Relaxed structures from a DFT study of Ti on Hf's site next to interstitial O in HfO2 (Pca21)

They can include metastable forms and reference structures, such as a clean host or a free molecule. Learned potentials proposed many of the starting structures, and made any amorphous part.

A periodic cell (Hf47O97Ti, charge -2), relaxed in DD-r2SCAN (21.2% exact exchange):
145
Lattice="-5.2256 -10.0338 5.043 -5.2256 5.0169 -10.086 5.2256 -5.0169 -10.086" pbc="T T T"
Hf 0.041 -1.299 -17.511
O -1.496 -4.912 -16.46
O -1.416 0.068 -16.354
O -3.282 -2.862 -15.822
O -0.545 -2.32 -15.616
Hf -2.445 -6.172 -15.133
Hf -2.447 -1.199 -15.083
Ti 0.282 -3.821 -14.872
O 2.041 -3.252 -14.679
O -3.811 -5.193 -13.86
O -1.185 -4.784 -13.913
O -3.843 -0.197 -13.893
O -1.234 0.194 -13.845
O -4.501 -7.851 -13.328
O -1.911 -7.151 -13.3
O -4.525 -2.863 -13.305
O -1.98 -2.103 -13.226
O 0.464 -3.03 -12.94
Hf -2.785 -8.846 -12.556
Hf -5.382 -6.185 -12.614
Hf -0.175 -6.187 -12.587
Hf -2.769 -3.849 -12.594
Hf 2.394 -3.828 -12.636
Hf -2.78 1.168 -12.635
Hf -0.197 -1.171 -12.536
O -4.001 -0.222 -11.375
O -4.113 -9.971 -11.321
O -1.412 -9.87 -11.349
O -4.019 -5.189 -11.342
O 1.245 -5.244 -11.304
O -1.39 -4.827 -11.349
O 3.833 -4.82 -11.347
O -1.412 0.199 -11.337
O -3.318 2.168 -10.887
O -3.309 -7.801 -10.757
O -5.941 -7.177 -10.825
O -0.695 -7.18 -10.754
O -3.299 -2.875 -10.762
O -5.929 -2.164 -10.814
O 1.944 -2.875 -10.719
O -0.694 -2.121 -10.677
Hf -5.075 1.139 -10.169
Hf 0.149 -8.887 -10.078
Hf -2.431 -6.165 -10.057
Hf -5.062 -3.828 -10.073
Hf 0.204 -3.845 -10.091
Hf -2.449 -1.171 -10.067
Hf -2.514 -11.336 -10.028
Hf -5.104 -8.815 -10.032
Hf 2.825 -6.186 -10.043
O -6.443 0.183 -8.869
O -3.883 -10.3 -8.797
O -1.243 -9.84 -8.826
O -3.828 -5.194 -8.816
O 1.419 -5.222 -8.803
O -6.45 -4.823 -8.836
O -1.199 -4.81 -8.82
O 4.057 -4.847 -8.795
O -3.839 -0.217 -8.815
O -1.197 0.149 -8.839
O -4.547 2.133 -8.517
O -4.505 -7.871 -8.257
O 0.687 -7.878 -8.257
O -7.116 -7.188 -8.323
O -4.551 -2.845 -8.255
O -7.135 -2.162 -8.282
O -1.925 -7.165 -8.228
O 3.377 -7.188 -8.191
O 0.707 -2.884 -8.236
O -1.934 -2.152 -8.235
O -1.929 -12.079 -8.007
Hf -2.787 -8.894 -7.559
Hf 2.454 -8.864 -7.571
Hf -5.387 -6.166 -7.579
Hf -0.165 -6.181 -7.56
Hf -8.02 -3.831 -7.564
Hf -0.172 -1.189 -7.572
Hf -2.809 1.233 -7.634
Hf -0.165 -11.191 -7.525
Hf 2.488 -3.896 -7.543
Hf -2.799 -3.823 -7.548
Hf -5.404 -1.11 -7.521
O -3.358 2.899 -6.645
O -4.025 -10.204 -6.274
O 1.185 -10.2 -6.28
O -1.396 -9.806 -6.278
O -9.246 -5.208 -6.302
O -4.016 -5.182 -6.294
O 1.201 -5.207 -6.299
O -6.622 -4.815 -6.318
O -1.413 -4.806 -6.304
O -4.088 0.03 -6.253
O -1.435 0.23 -6.335
O -5.904 -7.175 -5.853
O -8.526 -2.851 -5.771
O -3.337 -2.792 -5.754
O -0.646 -12.16 -5.657
O -3.306 -7.869 -5.736
O -0.677 -7.148 -5.727
O 1.93 -2.875 -5.738
O -5.912 -2.154 -5.73
O -0.71 -2.127 -5.743
Hf -7.661 -6.194 -5.077
Hf 0.155 -3.831 -5.059
Hf 0.167 -13.897 -5.008
Hf -2.431 -11.212 -5.03
Hf 0.167 -8.855 -5.032
Hf -5.081 -8.823 -5.005
Hf -2.447 -6.181 -5.044
Hf -5.065 -3.836 -5.02
Hf -2.478 -1.089 -5.042
O -3.812 -10.225 -3.771
O -1.203 -9.841 -3.771
O -8.997 -5.226 -3.752
O -3.827 -5.22 -3.777
O -6.443 -4.836 -3.789
O -1.219 -4.821 -3.794
O -1.206 0.171 -3.783
O -3.911 -0.364 -3.719
O -6.953 -7.314 -3.499
O 0.695 -2.86 -3.252
O -1.929 -2.168 -3.257
O -1.914 -12.196 -3.2
O -4.489 -7.87 -3.199
O -1.906 -7.185 -3.242
O -4.568 -2.922 -3.164
Hf -2.774 -8.871 -2.518
Hf -5.425 -6.179 -2.516
Hf -0.178 -6.192 -2.545
Hf -2.793 -3.831 -2.508
Hf -0.184 -1.171 -2.522
O -4.02 -10.237 -1.262
O -1.399 -9.841 -1.257
O -4.023 -5.234 -1.254
O -1.416 -4.86 -1.294
O -0.733 -2.195 -0.775
O -3.315 -7.894 -0.691
O -5.965 -7.207 -0.69
O -3.294 -2.885 -0.66
Hf -2.455 -11.196 -0.01
Hf -5.067 -8.883 -0.004
Hf -2.453 -6.193 0.006
O -3.828 -10.228 1.26
O -3.838 -5.219 1.265
O -4.551 -7.875 1.808

A periodic cell (Hf47O97Ti, charge +2), relaxed in r2SCAN:
145
Lattice="-5.2462 -10.0603 5.0588 -5.2462 5.0301 -10.1176 5.2462 -5.0301 -10.1176" pbc="T T T"
Hf -0.076 -1.139 -17.621
O -1.516 -4.782 -16.512
O -1.364 0.227 -16.437
O -0.644 -2.095 -15.733
Hf -2.478 -6.18 -15.195
Hf 0.182 -3.839 -15.176
Hf -2.382 -1.091 -15.091
O -3.604 -2.848 -14.701
O -3.927 -5.282 -13.929
O -1.241 -4.813 -13.947
O -3.854 -0.178 -13.872
O -1.224 0.23 -13.907
O -4.479 -2.814 -13.513
O -1.937 -7.166 -13.385
O -4.565 -7.947 -13.317
O 0.704 -2.882 -13.335
O -1.899 -2.088 -13.185
Hf -0.175 -6.207 -12.674
Hf -2.734 -3.893 -12.666
Hf 2.446 -3.869 -12.671
Hf -2.762 -8.868 -12.645
Hf -5.415 -6.235 -12.624
Hf -0.147 -1.168 -12.621
Hf -2.791 1.203 -12.615
O -3.989 -10.237 -11.36
O -1.401 -9.877 -11.391
O -4.009 -5.204 -11.409
O 1.225 -5.246 -11.385
O -1.385 -4.824 -11.4
O 3.834 -4.813 -11.379
O -4.029 -0.169 -11.363
O -1.401 0.211 -11.369
O -0.699 -7.206 -10.877
O -3.331 -2.857 -10.879
O -5.93 -2.166 -10.889
O -3.309 -7.882 -10.824
O -5.931 -7.171 -10.793
O 1.932 -2.907 -10.83
O -0.664 -2.148 -10.765
O -3.338 2.188 -10.803
Hf 2.743 -6.159 -10.193
Hf -2.435 -11.23 -10.114
Hf -5.053 -8.856 -10.104
Hf 0.165 -8.896 -10.149
Hf -2.426 -6.2 -10.108
Hf -5.061 -3.855 -10.119
Hf 0.164 -3.855 -10.095
Hf -2.453 -1.179 -10.129
Hf -5.069 1.198 -10.102
O -1.209 -9.895 -8.859
O -3.822 -5.215 -8.865
O -6.461 -4.822 -8.853
O -3.865 -0.185 -8.855
O -6.54 0.232 -8.877
O -3.838 -10.254 -8.845
O 1.442 -5.277 -8.825
O 4.035 -4.992 -8.84
O -1.174 -4.875 -8.848
O -1.231 0.201 -8.846
O 0.714 -8.007 -8.392
O -1.918 -12.24 -8.298
O -4.538 -7.884 -8.29
O -7.178 -7.173 -8.276
O -1.884 -7.22 -8.318
O -4.541 -2.852 -8.304
O 0.713 -2.881 -8.292
O -7.163 -2.166 -8.331
O -1.925 -2.179 -8.312
O -4.607 2.171 -8.268
O 3.245 -7.351 -7.968
Ti 2.41 -9.139 -7.721
Hf -0.191 -11.278 -7.602
Hf -2.8 -8.883 -7.601
Hf -0.089 -6.282 -7.586
Hf -5.419 -6.188 -7.589
Hf -8.046 -3.852 -7.593
Hf -2.77 -3.875 -7.582
Hf 2.445 -3.876 -7.55
Hf -5.429 -1.17 -7.602
Hf -0.182 -1.177 -7.599
Hf -2.796 1.166 -7.589
O 2.353 -7.327 -6.821
O 1.22 -10.085 -6.387
O -4.035 -10.253 -6.3
O -1.469 -9.94 -6.341
O -9.281 -5.208 -6.299
O -4.029 -5.223 -6.334
O 1.194 -5.171 -6.275
O -1.4 -4.886 -6.327
O -6.653 -4.809 -6.323
O -4.059 -0.184 -6.33
O -1.424 0.188 -6.326
O -3.304 -7.903 -5.771
O -0.651 -7.276 -5.816
O -5.941 -7.181 -5.765
O -3.321 -2.871 -5.77
O -8.605 -2.819 -5.792
O -0.714 -2.165 -5.781
O -5.957 -2.123 -5.776
O -3.321 2.17 -5.774
O -0.677 -12.202 -5.738
O 1.934 -2.851 -5.748
Hf -0.038 -9.049 -5.1
Hf -5.084 -8.885 -5.054
Hf -7.686 -6.184 -5.054
Hf -2.45 -6.209 -5.07
Hf -5.08 -3.85 -5.083
Hf 0.164 -3.829 -5.058
Hf -2.463 -1.176 -5.062
Hf 0.157 -13.931 -5.024
Hf -2.511 -11.291 -5.039
O -3.859 -10.27 -3.779
O -1.278 -9.908 -3.77
O -9.061 -5.221 -3.769
O -3.837 -5.233 -3.814
O -6.453 -4.822 -3.797
O -1.242 -4.801 -3.804
O -3.859 -0.2 -3.804
O -1.224 0.188 -3.795
O -1.842 -7.223 -3.262
O -4.556 -2.866 -3.255
O -1.91 -12.285 -3.246
O -4.529 -7.888 -3.244
O -7.179 -7.194 -3.238
O 0.68 -2.862 -3.203
O -1.932 -2.142 -3.218
Hf -2.811 -8.889 -2.52
Hf -5.418 -6.204 -2.538
Hf -0.204 -6.057 -2.514
Hf -2.817 -3.839 -2.549
Hf -0.168 -1.161 -2.512
O -4.038 -10.259 -1.261
O -1.398 -9.862 -1.268
O -4.008 -5.239 -1.278
O -1.39 -4.815 -1.287
O -3.323 -7.913 -0.711
O -5.939 -7.201 -0.714
O -3.314 -2.87 -0.723
O -0.737 -2.145 -0.632
Hf -2.452 -11.212 0.011
Hf -5.091 -8.902 -0.005
Hf -2.442 -6.232 -0.043
O -3.849 -10.261 1.279
O -3.838 -5.31 1.255
O -4.556 -7.915 1.813

A periodic cell (Hf47O97Ti), relaxed in r2SCAN:
145
Lattice="-5.2462 -10.0603 5.0588 -5.2462 5.0301 -10.1176 5.2462 -5.0301 -10.1176" pbc="T T T"
Hf -0.175 -1.199 -17.676
O -1.457 -4.883 -16.373
O -1.4 0.193 -16.423
O -0.692 -2.175 -15.868
Hf 0.177 -3.863 -15.166
Hf -2.451 -1.161 -15.157
O -3.344 -7.803 -15.141
Ti -2.26 -6.206 -14.974
O -3.766 -5.264 -13.978
O -1.191 -4.869 -13.893
O -3.84 -0.192 -13.898
O -1.209 0.203 -13.895
O -4.531 -2.884 -13.331
O 0.696 -2.875 -13.344
O -1.917 -2.173 -13.345
O -4.634 -8.002 -13.154
O -1.906 -7.141 -13.233
Hf -2.785 -3.879 -12.661
Hf -2.807 -8.902 -12.622
Hf -5.403 -6.21 -12.64
Hf -0.122 -6.216 -12.599
Hf 2.462 -3.856 -12.639
Hf -0.17 -1.17 -12.638
Hf -2.801 1.188 -12.638
O -4.009 -10.279 -11.365
O -1.4 -9.867 -11.374
O -4.016 -5.228 -11.401
O 1.225 -5.22 -11.354
O -1.389 -4.824 -11.372
O -4.028 -0.179 -11.367
O -1.422 0.214 -11.37
O 3.815 -4.85 -11.35
O -5.927 -2.168 -10.87
O -3.294 -7.917 -10.781
O -5.935 -7.185 -10.797
O -0.668 -7.19 -10.786
O -3.311 -2.871 -10.819
O 1.93 -2.861 -10.828
O -0.694 -2.147 -10.811
O -3.348 2.223 -10.84
Hf -2.436 -11.239 -10.097
Hf -5.066 -8.894 -10.12
Hf 0.186 -8.907 -10.103
Hf -2.435 -6.207 -10.114
Hf 2.769 -6.236 -10.087
Hf -5.062 -3.844 -10.129
Hf 0.168 -3.849 -10.11
Hf -2.457 -1.168 -10.112
Hf -5.081 1.172 -10.096
O -3.835 -5.221 -8.865
O -6.451 -4.861 -8.887
O -3.831 -10.261 -8.843
O -1.184 -9.884 -8.836
O 1.399 -5.212 -8.84
O 3.986 -4.862 -8.813
O -1.216 -4.832 -8.846
O -3.844 -0.199 -8.838
O -6.455 0.189 -8.818
O -1.22 0.202 -8.847
O -7.089 -2.223 -8.424
O -1.91 -12.236 -8.286
O -4.555 -7.899 -8.29
O 0.726 -7.863 -8.343
O -7.181 -7.18 -8.285
O -1.926 -7.194 -8.288
O 3.323 -7.206 -8.275
O -4.552 -2.866 -8.27
O 0.701 -2.857 -8.292
O -1.927 -2.163 -8.294
O -4.551 2.144 -8.268
Hf -8.001 -3.902 -7.745
Hf -0.114 -11.265 -7.563
Hf -2.786 -8.9 -7.582
Hf -5.407 -6.214 -7.597
Hf -0.166 -6.206 -7.595
Hf -2.795 -3.858 -7.59
Hf 2.437 -3.863 -7.567
Hf -5.443 -1.17 -7.553
Hf -0.177 -1.17 -7.593
Hf -2.792 1.177 -7.582
Hf 2.432 -8.906 -7.536
O 1.046 -10.033 -6.417
O -8.409 -2.3 -6.367
O -4.062 -10.243 -6.318
O -1.479 -9.9 -6.308
O -4.034 -5.223 -6.334
O 1.204 -5.216 -6.312
O -9.279 -5.028 -6.328
O -6.673 -4.766 -6.342
O -1.413 -4.828 -6.317
O -4.04 -0.196 -6.312
O -1.416 0.182 -6.32
O -3.337 -7.887 -5.772
O -5.954 -7.155 -5.765
O -0.713 -7.195 -5.79
O -3.327 -2.866 -5.756
O 1.924 -2.881 -5.752
O -0.698 -2.165 -5.768
O -0.65 -12.244 -5.749
O 1.925 -7.847 -5.744
O -3.314 2.154 -5.75
O -5.94 -2.121 -5.624
Hf -2.466 -11.231 -5.052
Hf -5.089 -8.872 -5.062
Hf 0.149 -8.867 -5.051
Hf -7.709 -6.158 -5.068
Hf -2.456 -6.203 -5.071
Hf -5.067 -3.868 -5.051
Hf 0.058 -13.953 -4.956
Hf 0.156 -3.856 -5.048
Hf -2.448 -1.177 -5.044
O -3.84 -10.247 -3.806
O -1.2 -9.886 -3.792
O -9.123 -5.262 -3.783
O -3.851 -5.231 -3.807
O -6.484 -4.816 -3.793
O -1.223 -4.84 -3.79
O -3.825 -0.2 -3.777
O -1.204 0.19 -3.781
O -7.18 -7.188 -3.263
O -1.908 -7.203 -3.263
O -1.922 -12.239 -3.236
O -4.547 -7.893 -3.241
O -4.539 -2.883 -3.221
O 0.683 -2.866 -3.222
O -1.91 -2.162 -3.222
Hf -2.783 -8.89 -2.542
Hf -5.426 -6.203 -2.537
Hf -0.156 -6.205 -2.532
Hf -2.788 -3.869 -2.534
Hf -0.165 -1.159 -2.502
O -4.019 -10.268 -1.286
O -1.393 -9.872 -1.278
O -4.022 -5.238 -1.278
O -1.392 -4.825 -1.254
O -3.308 -7.91 -0.736
O -5.955 -7.21 -0.745
O -3.308 -2.879 -0.728
O -0.679 -2.136 -0.673
Hf -2.444 -11.254 -0.028
Hf -5.083 -8.898 -0.034
Hf -2.44 -6.209 -0.019
O -3.85 -10.306 1.235
O -3.804 -5.241 1.254
O -4.53 -7.906 1.707

A periodic cell (Hf47O97Ti, charge -2), relaxed in r2SCAN:
145
Lattice="-5.2462 -10.0603 5.0588 -5.2462 5.0301 -10.1176 5.2462 -5.0301 -10.1176" pbc="T T T"
Hf 0.037 -1.302 -17.569
O -1.499 -4.917 -16.505
O -1.428 0.072 -16.404
O -3.294 -2.868 -15.873
O -0.554 -2.32 -15.67
Hf -2.454 -6.189 -15.183
Hf -2.459 -1.2 -15.133
Ti 0.276 -3.836 -14.935
O 2.05 -3.261 -14.722
O -1.188 -4.797 -13.953
O -3.821 -5.208 -13.902
O -3.855 -0.199 -13.934
O -1.236 0.196 -13.887
O -4.52 -7.871 -13.37
O -1.92 -7.171 -13.342
O -4.545 -2.87 -13.347
O -1.988 -2.111 -13.269
O 0.468 -3.035 -12.969
Hf -5.403 -6.201 -12.656
Hf 2.398 -3.84 -12.676
Hf -2.791 1.172 -12.677
Hf -2.796 -8.87 -12.598
Hf -0.176 -6.204 -12.629
Hf -2.78 -3.859 -12.635
Hf -0.198 -1.174 -12.576
O -4.135 -9.997 -11.358
O -1.422 -9.895 -11.384
O -4.039 -5.205 -11.375
O -1.399 -4.838 -11.383
O 3.844 -4.83 -11.381
O -4.02 -0.226 -11.409
O -1.421 0.202 -11.371
O 1.246 -5.261 -11.337
O -5.962 -7.195 -10.858
O -3.328 2.174 -10.919
O -3.319 -7.822 -10.789
O -0.696 -7.2 -10.786
O -3.311 -2.882 -10.795
O -5.951 -2.17 -10.846
O 1.954 -2.882 -10.747
O -0.696 -2.125 -10.707
Hf -5.096 1.142 -10.204
Hf -2.522 -11.369 -10.059
Hf 0.15 -8.911 -10.112
Hf -5.126 -8.836 -10.064
Hf -2.439 -6.181 -10.09
Hf 2.837 -6.201 -10.078
Hf 0.205 -3.854 -10.125
Hf -5.081 -3.838 -10.107
Hf -2.458 -1.173 -10.102
O -1.244 -9.865 -8.852
O -6.472 -4.833 -8.863
O -6.465 0.184 -8.895
O -1.197 0.153 -8.865
O -3.894 -10.33 -8.823
O -3.839 -5.21 -8.841
O 1.43 -5.237 -8.829
O 4.081 -4.861 -8.82
O -1.199 -4.821 -8.846
O -3.85 -0.221 -8.842
O -4.569 2.137 -8.543
O -4.524 -7.891 -8.281
O 0.688 -7.899 -8.282
O -7.146 -7.206 -8.348
O -1.934 -7.185 -8.253
O -4.571 -2.853 -8.28
O 0.708 -2.89 -8.261
O -7.166 -2.167 -8.305
O -1.944 -2.157 -8.26
O 3.388 -7.208 -8.218
O -1.934 -12.115 -8.031
Hf -2.82 1.235 -7.663
Hf -0.165 -11.221 -7.551
Hf -2.798 -8.918 -7.586
Hf 2.464 -8.886 -7.598
Hf -5.409 -6.181 -7.605
Hf -0.166 -6.197 -7.586
Hf 2.497 -3.905 -7.569
Hf -8.052 -3.84 -7.59
Hf -2.811 -3.833 -7.573
Hf -0.173 -1.193 -7.598
Hf -5.425 -1.113 -7.549
O -3.376 2.901 -6.662
O -1.445 0.236 -6.354
O -4.044 -10.232 -6.291
O 1.188 -10.23 -6.298
O -1.404 -9.83 -6.297
O -9.286 -5.223 -6.319
O -4.036 -5.197 -6.311
O 1.2 -5.221 -6.317
O -6.651 -4.826 -6.337
O -1.423 -4.817 -6.322
O -4.104 0.022 -6.275
O -5.924 -7.194 -5.87
O -3.316 -7.889 -5.754
O -8.557 -2.859 -5.788
O 1.939 -2.881 -5.756
O -3.347 -2.8 -5.771
O -0.712 -2.132 -5.76
O -0.647 -12.193 -5.675
O -0.677 -7.167 -5.745
O -5.932 -2.158 -5.747
Hf 0.169 -8.878 -5.05
Hf -7.69 -6.21 -5.096
Hf -2.455 -6.197 -5.062
Hf 0.155 -3.839 -5.077
Hf -2.487 -1.091 -5.06
Hf 0.167 -13.935 -5.026
Hf -2.438 -11.241 -5.048
Hf -5.098 -8.846 -5.024
Hf -5.084 -3.846 -5.038
O -3.822 -10.254 -3.781
O -1.202 -9.864 -3.781
O -9.028 -5.242 -3.762
O -3.838 -5.237 -3.786
O -6.464 -4.846 -3.8
O -1.219 -4.831 -3.804
O -1.207 0.173 -3.794
O -3.922 -0.373 -3.728
O -6.986 -7.329 -3.507
O -1.916 -7.205 -3.251
O 0.696 -2.867 -3.262
O -1.937 -2.175 -3.267
O -1.922 -12.229 -3.209
O -4.51 -7.89 -3.209
O -4.588 -2.93 -3.173
Hf -0.18 -6.208 -2.555
Hf -2.786 -8.894 -2.528
Hf -5.446 -6.193 -2.527
Hf -2.805 -3.84 -2.518
Hf -0.186 -1.173 -2.533
O -4.041 -10.266 -1.264
O -1.41 -9.865 -1.26
O -4.043 -5.25 -1.256
O -1.427 -4.871 -1.295
O -0.733 -2.2 -0.776
O -3.327 -7.914 -0.693
O -5.988 -7.226 -0.691
O -3.305 -2.892 -0.662
Hf -2.465 -11.224 -0.013
Hf -5.087 -8.906 -0.006
Hf -2.463 -6.21 0.003
O -3.839 -10.256 1.266
O -3.849 -5.234 1.27
O -4.569 -7.894 1.814
